Relaxed surfaces of Cu5Pd2 (Cmmm)

Miller indices refer to the conventional cell with roughly a = 3.7 Å, b = 25.8 Å, c = 3.7 Å. A slab's termination, or an adsorbate's site, needn't be the most stable one. Unless it was free, the lattice is the bulk crystal's, which may come from another functional.

A (171) slab (50 Cu and 20 Pd atoms), relaxed in r2SCAN+rVV10:
70
Lattice="5.1741 0 0 1.1504 15.7821 0 0 0 22.8345" pbc="T T F"
Pd 5.168 4.485 7.136
Cu 0.052 0.042 7.214
Pd 2.642 0.014 7.17
Cu 1.299 2.243 7.2
Cu 3.942 2.242 7.202
Cu 2.576 4.536 7.206
Cu 1.25 6.862 7.242
Pd 3.82 6.853 7.194
Cu 2.521 9.068 7.246
Cu 5.157 9.054 7.239
Pd 1.241 11.315 7.192
Cu 3.829 11.344 7.235
Cu 2.549 13.539 7.225
Cu 5.087 13.544 7.226
Cu 1.369 0.773 9.284
Cu 3.943 0.767 9.283
Pd 2.635 3 9.262
Cu 5.215 3.032 9.276
Pd 1.297 5.367 9.346
Cu 3.896 5.351 9.31
Cu 2.583 7.58 9.32
Cu 5.154 7.588 9.32
Cu 1.271 9.836 9.313
Pd 3.858 9.829 9.315
Cu 2.547 12.069 9.306
Cu 5.145 12.069 9.305
Pd 1.245 14.313 9.295
Cu 3.829 14.319 9.295
Cu 2.672 1.536 11.393
Pd 5.261 1.514 11.374
Cu 1.352 3.858 11.442
Cu 2.621 6.109 11.434
Cu 5.204 6.104 11.44
Pd 1.307 8.344 11.425
Cu 3.895 8.348 11.426
Cu 2.587 10.588 11.417
Cu 5.174 10.588 11.417
Cu 1.279 12.829 11.408
Pd 3.867 12.833 11.41
Cu 2.553 15.068 11.4
Cu 5.144 15.073 11.394
Pd 3.937 3.881 11.46
Cu 0.128 0.044 13.525
Pd 2.727 0.028 13.488
Cu 1.345 6.858 13.54
Pd 3.929 6.864 13.539
Cu 2.627 9.108 13.528
Cu 5.203 9.108 13.53
Pd 1.316 11.348 13.519
Cu 3.903 11.341 13.522
Cu 2.591 13.597 13.515
Cu 5.194 13.589 13.515
Pd 1.389 2.395 13.573
Cu 3.983 2.363 13.558
Cu 2.654 4.622 13.551
Cu 5.255 4.628 13.552
Cu 1.447 0.859 15.629
Cu 2.725 3.152 15.634
Cu 5.256 3.152 15.632
Cu 3.972 5.353 15.62
Cu 2.626 7.638 15.61
Cu 5.261 7.633 15.609
Cu 1.345 9.833 15.599
Pd 3.933 9.862 15.643
Cu 2.654 12.108 15.588
Cu 5.192 12.123 15.595
Pd 1.354 14.324 15.64
Cu 3.924 14.315 15.592
Pd 4.029 0.91 15.698
Pd 1.382 5.381 15.664

A (171) slab with Cu7 beyond the crystal's formula (52 Cu and 18 Pd atoms), relaxed in r2SCAN+rVV10:
70
Lattice="5.1741 0 0 1.1504 15.7821 0 0 0 22.8345" pbc="T T F"
Cu 0.053 0.077 7.219
Pd 2.645 0.054 7.166
Cu 1.27 2.299 7.215
Cu 3.948 2.308 7.211
Cu 2.576 4.532 7.227
Cu 1.281 6.844 7.241
Pd 3.867 6.796 7.205
Cu 2.543 9.045 7.249
Cu 5.179 9.041 7.248
Pd 1.26 11.314 7.191
Cu 3.847 11.35 7.241
Cu 2.565 13.554 7.229
Cu 5.097 13.559 7.232
Cu 5.153 4.51 7.261
Cu 1.373 0.778 9.28
Cu 3.944 0.776 9.28
Pd 2.621 3.001 9.274
Cu 5.198 3.034 9.278
Cu 3.87 5.346 9.328
Pd 1.266 5.357 9.323
Cu 2.582 7.574 9.316
Cu 5.156 7.585 9.321
Cu 1.28 9.837 9.312
Pd 3.865 9.829 9.315
Cu 2.557 12.075 9.305
Cu 5.158 12.073 9.303
Pd 1.256 14.324 9.296
Cu 3.84 14.33 9.29
Cu 2.68 1.529 11.397
Pd 5.266 1.515 11.368
Cu 1.344 3.866 11.437
Cu 2.603 6.105 11.433
Cu 5.193 6.104 11.437
Pd 1.301 8.343 11.426
Cu 3.887 8.345 11.427
Cu 2.587 10.588 11.417
Cu 5.174 10.588 11.417
Cu 1.287 12.832 11.408
Pd 3.873 12.834 11.409
Cu 2.571 15.072 11.401
Cu 5.155 15.073 11.397
Pd 3.932 3.879 11.466
Cu 0.154 0.049 13.507
Pd 2.758 0.038 13.512
Cu 1.334 6.846 13.544
Pd 3.918 6.853 13.539
Cu 2.617 9.102 13.53
Cu 5.191 9.104 13.531
Pd 1.309 11.348 13.52
Cu 3.894 11.34 13.523
Cu 2.592 13.602 13.519
Cu 5.192 13.592 13.514
Pd 1.402 2.394 13.56
Cu 4 2.361 13.557
Cu 2.651 4.617 13.554
Cu 5.254 4.619 13.555
Cu 1.448 0.863 15.608
Cu 4.045 0.884 15.574
Cu 2.754 3.095 15.619
Cu 5.25 3.087 15.624
Cu 3.971 5.318 15.615
Cu 2.609 7.623 15.605
Cu 5.251 7.618 15.603
Cu 1.327 9.827 15.594
Pd 3.914 9.863 15.644
Cu 2.631 12.132 15.585
Cu 5.17 12.136 15.587
Cu 3.893 14.333 15.593
Pd 1.307 14.381 15.629
Pd 1.379 5.341 15.669

A (171) slab with Cu14 beyond the crystal's formula (54 Cu and 16 Pd atoms), relaxed in r2SCAN+rVV10:
70
Lattice="5.1741 0 0 1.1504 15.7821 0 0 0 22.8345" pbc="T T F"
Pd 2.642 0.028 7.163
Cu 0.049 0.067 7.214
Cu 1.269 2.296 7.217
Cu 3.944 2.301 7.213
Cu 2.575 4.546 7.232
Pd 3.865 6.829 7.213
Cu 1.278 6.869 7.249
Cu 2.553 13.508 7.232
Cu 5.107 13.516 7.234
Cu 5.147 4.52 7.266
Cu 2.526 9.092 7.26
Cu 5.193 9.089 7.26
Cu 1.26 11.317 7.299
Cu 3.847 11.344 7.258
Cu 1.371 0.779 9.275
Cu 3.943 0.775 9.275
Pd 2.62 3.005 9.273
Cu 5.196 3.037 9.277
Pd 1.265 5.362 9.325
Cu 3.869 5.353 9.33
Cu 2.58 7.58 9.321
Cu 5.156 7.59 9.326
Cu 1.279 9.844 9.314
Pd 3.865 9.828 9.324
Cu 2.556 12.071 9.302
Cu 5.16 12.07 9.298
Pd 1.257 14.321 9.286
Cu 3.84 14.325 9.285
Cu 2.68 1.529 11.395
Pd 5.266 1.516 11.367
Cu 1.344 3.866 11.44
Cu 2.603 6.103 11.439
Cu 5.192 6.103 11.443
Pd 1.3 8.342 11.428
Cu 3.887 8.342 11.437
Cu 2.587 10.588 11.417
Cu 5.174 10.588 11.417
Cu 1.287 12.835 11.398
Pd 3.874 12.835 11.406
Cu 2.571 15.073 11.395
Cu 5.156 15.074 11.392
Pd 3.931 3.879 11.468
Cu 0.155 0.042 13.505
Pd 2.759 0.033 13.51
Cu 1.334 6.852 13.549
Pd 3.918 6.856 13.548
Cu 2.618 9.106 13.532
Cu 5.188 9.107 13.536
Pd 1.31 11.348 13.51
Cu 3.895 11.333 13.52
Cu 2.594 13.597 13.513
Cu 5.192 13.586 13.509
Pd 1.404 2.389 13.561
Cu 4.002 2.358 13.558
Cu 2.652 4.615 13.56
Cu 5.255 4.619 13.56
Cu 3.914 9.86 15.536
Cu 1.448 0.849 15.603
Cu 4.051 0.875 15.569
Cu 2.755 3.099 15.618
Cu 5.254 3.093 15.621
Cu 3.974 5.328 15.62
Cu 2.621 7.669 15.602
Cu 5.241 7.66 15.6
Cu 1.327 9.833 15.576
Cu 2.648 12.085 15.574
Cu 5.155 12.088 15.575
Pd 1.31 14.348 15.622
Cu 3.896 14.308 15.586
Pd 1.382 5.367 15.671

A (171) slab with Cu3Pd2 beyond the crystal's formula (48 Cu and 20 Pd atoms), relaxed in r2SCAN+rVV10:
68
Lattice="5.1741 0 0 1.1504 15.7821 0 0 0 22.8345" pbc="T T F"
Cu 0.059 0.003 7.223
Pd 2.642 0.001 7.181
Cu 1.281 2.203 7.224
Cu 3.991 2.172 7.231
Pd 5.13 4.468 7.206
Pd 3.804 6.856 7.217
Cu 5.128 9.056 7.241
Pd 1.23 11.309 7.191
Cu 3.82 11.34 7.237
Cu 2.543 13.527 7.24
Cu 5.082 13.535 7.236
Cu 1.219 6.904 7.284
Cu 2.507 9.072 7.254
Pd 2.655 3.037 9.188
Cu 1.375 0.785 9.299
Cu 3.939 0.77 9.302
Cu 5.235 3.025 9.298
Pd 1.321 5.356 9.33
Cu 3.904 5.361 9.312
Cu 2.576 7.577 9.331
Cu 5.147 7.583 9.332
Cu 1.262 9.834 9.315
Pd 3.85 9.831 9.321
Cu 2.539 12.067 9.307
Cu 5.141 12.066 9.304
Pd 1.239 14.315 9.31
Cu 3.825 14.32 9.304
Pd 5.259 1.511 11.397
Cu 2.661 1.562 11.387
Cu 1.363 3.833 11.448
Pd 3.939 3.884 11.438
Cu 2.628 6.105 11.428
Cu 5.223 6.095 11.428
Pd 1.308 8.349 11.43
Cu 3.897 8.349 11.426
Cu 2.587 10.588 11.417
Cu 5.174 10.588 11.417
Cu 1.277 12.828 11.409
Pd 3.867 12.828 11.405
Cu 2.547 15.071 11.407
Cu 5.126 15.081 11.407
Cu 0.119 0.033 13.522
Pd 2.702 0.039 13.505
Cu 3.962 2.37 13.536
Cu 2.648 4.61 13.536
Cu 5.258 4.625 13.533
Cu 1.35 6.857 13.531
Pd 3.935 6.861 13.524
Cu 2.635 9.11 13.527
Cu 5.207 9.111 13.531
Pd 1.324 11.346 13.513
Cu 3.912 11.343 13.519
Cu 2.598 13.599 13.504
Cu 5.202 13.594 13.502
Pd 1.369 2.358 13.647
Pd 4.068 0.926 15.628
Cu 2.743 3.192 15.611
Cu 5.206 3.222 15.603
Cu 3.965 5.392 15.612
Cu 5.266 7.642 15.598
Cu 2.631 7.65 15.595
Cu 1.355 9.837 15.597
Pd 3.944 9.868 15.643
Cu 2.667 12.105 15.58
Cu 5.22 12.121 15.593
Pd 1.37 14.321 15.618
Cu 3.955 14.273 15.551
Pd 1.381 5.394 15.654

A (171) slab with Cu2 beyond the crystal's formula (52 Cu and 20 Pd atoms), relaxed in r2SCAN+rVV10:
72
Lattice="5.1741 0 0 1.1504 15.7821 0 0 0 27.0443" pbc="T T F"
Cu 4.195 14.541 7.495
Cu 2.789 1.646 9.321
Cu 1.466 3.934 9.333
Pd 4.049 3.905 9.284
Cu 2.715 6.132 9.321
Cu 5.354 6.122 9.32
Pd 1.41 8.381 9.261
Cu 3.996 8.412 9.313
Cu 2.711 10.598 9.299
Cu 5.236 10.61 9.298
Pd 3.908 12.824 9.254
Cu 1.315 12.942 9.27
Pd 2.606 15.243 9.295
Cu 0.162 1.675 9.351
Cu 5.247 15.282 9.429
Pd 1.41 11.387 11.34
Pd 1.488 2.409 11.418
Cu 4.07 2.414 11.412
Cu 2.779 4.647 11.395
Cu 5.352 4.648 11.399
Cu 1.459 6.904 11.385
Pd 4.049 6.897 11.388
Cu 2.71 9.134 11.38
Cu 5.319 9.146 11.381
Cu 3.991 11.38 11.393
Cu 2.647 13.731 11.42
Cu 0.203 0.17 11.458
Cu 2.763 0.174 11.454
Pd 5.228 13.724 11.478
Cu 1.505 0.934 13.549
Cu 2.792 3.169 13.522
Cu 5.379 3.169 13.522
Pd 1.495 5.408 13.494
Cu 4.078 5.404 13.495
Cu 5.354 7.65 13.486
Cu 2.771 7.65 13.485
Cu 1.437 9.915 13.481
Pd 4.025 9.872 13.484
Pd 4.089 0.93 13.55
Pd 2.708 12.248 13.56
Cu 5.296 12.205 13.563
Cu 1.379 14.47 13.558
Cu 3.962 14.47 13.559
Cu 0.231 1.69 15.645
Cu 2.804 1.691 15.649
Cu 1.513 3.924 15.632
Pd 4.095 3.929 15.627
Cu 2.82 6.164 15.59
Cu 5.38 6.168 15.586
Pd 1.506 8.396 15.567
Cu 4.086 8.389 15.624
Cu 2.742 10.74 15.651
Pd 5.323 10.733 15.704
Cu 1.414 12.974 15.663
Cu 4.023 12.986 15.665
Pd 2.684 15.223 15.656
Cu 5.274 15.216 15.659
Cu 1.487 6.838 17.615
Cu 0.229 0.216 17.724
Cu 2.868 0.206 17.723
Cu 4.117 2.404 17.711
Cu 2.794 4.692 17.723
Cu 5.421 4.663 17.693
Pd 4.128 6.877 17.75
Cu 1.497 11.51 17.747
Cu 4.022 11.522 17.745
Cu 2.737 13.708 17.732
Pd 1.534 2.433 17.76
Cu 5.418 9.178 17.774
Pd 2.826 9.296 17.79
Pd 5.323 13.739 17.783
Cu 2.538 7.579 19.55

A (171) slab with Cu21 beyond the crystal's formula (56 Cu and 14 Pd atoms), relaxed in r2SCAN+rVV10:
70
Lattice="5.1741 0 0 1.1504 15.7821 0 0 0 22.8345" pbc="T T F"
Cu 0.052 0.078 7.239
Cu 1.278 2.277 7.227
Cu 3.938 2.276 7.224
Cu 2.598 4.581 7.247
Pd 1.261 11.323 7.194
Cu 3.847 11.365 7.241
Cu 2.578 13.595 7.239
Cu 5.082 13.595 7.243
Cu 2.648 0.053 7.279
Cu 5.138 4.539 7.276
Cu 1.281 6.847 7.265
Cu 3.869 6.809 7.31
Cu 2.552 9.021 7.255
Cu 5.17 9.017 7.253
Cu 1.376 0.781 9.277
Cu 3.941 0.777 9.278
Pd 2.619 3.009 9.268
Cu 5.196 3.035 9.276
Pd 1.265 5.357 9.33
Cu 3.87 5.356 9.324
Cu 2.584 7.576 9.311
Cu 5.154 7.588 9.316
Cu 1.28 9.841 9.308
Pd 3.865 9.833 9.308
Cu 2.559 12.08 9.305
Cu 5.157 12.078 9.304
Pd 1.256 14.326 9.303
Cu 3.839 14.336 9.293
Cu 2.679 1.531 11.389
Pd 5.265 1.517 11.371
Cu 1.345 3.864 11.445
Cu 2.603 6.106 11.432
Cu 5.193 6.105 11.436
Pd 1.301 8.345 11.423
Cu 3.887 8.348 11.419
Cu 2.587 10.588 11.417
Cu 5.174 10.588 11.417
Cu 1.287 12.829 11.415
Pd 3.873 12.832 11.412
Cu 2.571 15.071 11.402
Cu 5.155 15.072 11.398
Pd 3.932 3.877 11.464
Cu 0.153 0.038 13.51
Pd 2.758 0.038 13.504
Cu 1.335 6.841 13.541
Pd 3.918 6.85 13.532
Cu 2.615 9.097 13.53
Cu 5.192 9.099 13.531
Pd 1.309 11.344 13.527
Cu 3.894 11.336 13.526
Cu 2.59 13.601 13.523
Cu 5.195 13.589 13.519
Pd 1.405 2.386 13.566
Cu 4.001 2.36 13.559
Cu 2.647 4.614 13.558
Cu 5.257 4.618 13.556
Cu 1.305 14.368 15.524
Cu 1.425 0.814 15.587
Cu 4.06 0.856 15.558
Cu 2.745 3.118 15.608
Cu 5.26 3.119 15.61
Cu 1.375 5.342 15.556
Cu 3.971 5.317 15.596
Cu 2.596 7.582 15.595
Cu 5.266 7.582 15.591
Cu 1.327 9.812 15.593
Pd 3.913 9.854 15.641
Cu 2.622 12.156 15.579
Cu 5.178 12.16 15.582
Cu 3.893 14.33 15.57

A (171) slab with Pd28 beyond the crystal's formula (30 Cu and 40 Pd atoms), relaxed in r2SCAN+rVV10:
70
Lattice="5.1741 0 0 1.1504 15.7821 0 0 0 22.8345" pbc="T T F"
Pd 0.054 0.042 7.043
Pd 1.319 2.291 7.034
Pd 3.916 2.291 7.05
Pd 2.643 0.038 7.078
Pd 2.596 4.555 7.055
Pd 5.177 4.553 7.08
Pd 1.285 6.816 7.084
Pd 2.559 9.061 7.097
Pd 5.154 9.058 7.091
Pd 1.251 11.315 7.12
Pd 3.838 11.318 7.079
Pd 2.527 13.565 7.064
Pd 5.106 13.565 7.071
Pd 3.872 6.806 7.15
Cu 1.372 0.772 9.242
Cu 3.93 0.77 9.245
Pd 2.603 3.01 9.331
Cu 5.19 3.047 9.254
Cu 3.878 5.347 9.314
Cu 2.592 7.573 9.306
Cu 5.159 7.584 9.307
Cu 1.279 9.844 9.296
Cu 2.549 12.07 9.282
Cu 5.158 12.067 9.282
Pd 1.247 14.323 9.341
Cu 3.831 14.335 9.27
Pd 1.276 5.357 9.372
Pd 3.867 9.829 9.367
Pd 5.26 1.51 11.345
Cu 2.683 1.516 11.377
Cu 2.611 6.105 11.436
Cu 5.201 6.108 11.438
Pd 1.306 8.347 11.43
Cu 3.892 8.344 11.431
Cu 2.587 10.588 11.417
Cu 5.174 10.588 11.417
Cu 1.282 12.833 11.403
Pd 3.868 12.83 11.404
Cu 2.563 15.072 11.399
Cu 5.147 15.069 11.397
Cu 1.341 3.879 11.458
Pd 3.938 3.884 11.489
Cu 0.145 0.048 13.52
Pd 2.747 0.038 13.462
Pd 1.421 2.385 13.504
Pd 3.928 6.854 13.493
Pd 1.307 11.347 13.467
Cu 3.895 11.333 13.538
Cu 2.582 13.604 13.528
Cu 5.189 13.593 13.527
Cu 4.008 2.348 13.58
Cu 2.652 4.623 13.592
Cu 5.268 4.625 13.589
Cu 1.343 6.842 13.565
Cu 2.626 9.106 13.552
Cu 5.19 9.11 13.552
Pd 3.923 9.862 15.715
Pd 2.615 12.116 15.738
Pd 5.195 12.118 15.744
Pd 1.302 14.371 15.684
Pd 1.428 0.84 15.78
Pd 4.021 0.842 15.754
Pd 2.704 3.103 15.801
Pd 5.282 3.104 15.785
Pd 1.381 5.357 15.756
Pd 3.969 5.353 15.792
Pd 2.647 7.612 15.77
Pd 5.242 7.612 15.763
Pd 1.336 9.859 15.756
Pd 3.889 14.361 15.751
